Relaxed crystal structures

AgHg2GaSe4 (I-42m), relaxed in r2SCAN+rVV10:
{"group": "I-42m", "cell": {"a": 6.068, "c": 11.616}, "sites": [["Ag", "2a", 0, 0, 0], ["Hg", "4d", 0, 0.5, 0.25], ["Ga", "2b", 0, 0, 0.5], ["Se", "8i", 0.2346, 0.2346, 0.3848]]}
